Relaxed point defects in TmPd15In4 (P4/mmm)

Each is one defect in a periodic cell, named by the atoms that it adds and removes. Nearby atoms may have rearranged, and its site needn't be the most stable one. Unless it was free, the lattice is the bulk crystal's, which may come from another functional.

One In vacancy (In19Pd75Tm5), relaxed in r2SCAN:
99
Lattice="8.0101 -4.0051 0 4.0051 8.0101 0 12.0152 16.0202 20.1025" pbc="T T T"
Pd 6.007 -2.004 0.019
Tm 3.992 0 0.031
Tm 8.01 -0.013 0.03
Pd 2.002 2.003 0.02
Pd 6.008 2.002 0.024
Pd 10.013 2.002 0.02
Tm 4.005 4.018 0.03
Tm 8.023 4.004 0.031
Tm 12.015 4.005 0.005
Pd 6.009 6.008 0.019
Pd 6.017 -0.004 2.08
Pd 10.012 0.001 2.084
Pd 3.998 1.994 2.078
Pd 8.014 2.013 2.077
Pd 5.997 4.011 2.08
Pd 10.041 4.011 2.091
Pd 4 6.036 2.087
Pd 8.009 6.009 2.084
Pd 12.02 5.982 2.088
Pd 5.98 8.006 2.09
Pd 6.006 2.004 4.045
Pd 10.018 2.016 4.043
Pd 5.994 6.016 4.044
Pd 10.024 6.003 4.046
Pd 6.001 10.001 4.045
In 3.995 4.02 4.074
In 8.024 4.014 4.075
In 7.997 8.003 4.076
In 12.024 7.998 4.075
Pd 12.007 2.026 6.023
Pd 5.992 4.013 6.042
Pd 10.033 4.014 6.025
Pd 8.009 6.008 6.039
Pd 12.022 5.985 6.023
Pd 5.987 8.005 6.026
Pd 10.029 8.005 6.042
Pd 14.016 8.011 6.04
Pd 8.004 10 6.042
Pd 12.021 10.029 6.04
In 12.014 4.006 8.024
Pd 5.996 6.016 8.036
Pd 10.023 5.999 8.035
Pd 14.009 5.998 8.036
In 8.004 8.007 8.029
In 12.019 8.005 8.029
Pd 10.013 10.014 8.035
Pd 14.026 10.023 8.035
In 8.006 12.023 8.029
In 12.021 12.021 8.03
Pd 12.016 6.007 10.042
Pd 6.006 8.01 10.043
Pd 10.012 8.008 10.03
Pd 14.018 8.01 10.03
Pd 8.008 10.014 10.028
Pd 12.017 10.012 10.029
Pd 16.019 10.015 10.041
Pd 10.013 12.018 10.031
Pd 14.019 12.016 10.043
Pd 12.015 14.019 10.028
In 12.014 8.01 12.042
In 16.022 8.009 12.041
Pd 10.012 10.012 12.03
Pd 14.015 10.008 12.037
In 12.014 12.014 12.041
In 16.021 12.014 12.047
Pd 10.017 14.015 12.038
Pd 14.014 14.02 12.039
Pd 18.026 14.021 12.038
In 12.016 16.02 12.041
Pd 12.014 10.011 14.048
Pd 16.021 10.009 14.046
Pd 10.014 12.012 14.046
Pd 14.018 12.012 14.044
Pd 18.025 12.014 14.046
Pd 16.02 14.016 14.047
Pd 14.017 16.021 14.047
Pd 18.022 16.02 14.047
Pd 12.016 18.023 14.049
Pd 12.016 14.016 14.051
In 12.018 12.012 16.037
In 16.02 12.012 16.035
In 12.015 16.019 16.036
In 16.021 16.02 16.036
In 20.023 16.021 16.037
Pd 18.022 10.008 16.069
Pd 14.022 14.015 16.07
Pd 18.021 14.017 16.07
Pd 14.02 18.026 16.071
Pd 18.023 18.023 16.074
Pd 18.021 12.012 18.055
Pd 12.017 14.014 18.058
Pd 16.021 14.016 18.065
Pd 20.025 14.019 18.058
Pd 14.02 16.021 18.055
Pd 18.02 16.019 18.064
Pd 16.022 18.023 18.067
Pd 20.026 18.018 18.067
Pd 14.017 20.025 18.062
Pd 18.026 20.024 18.066
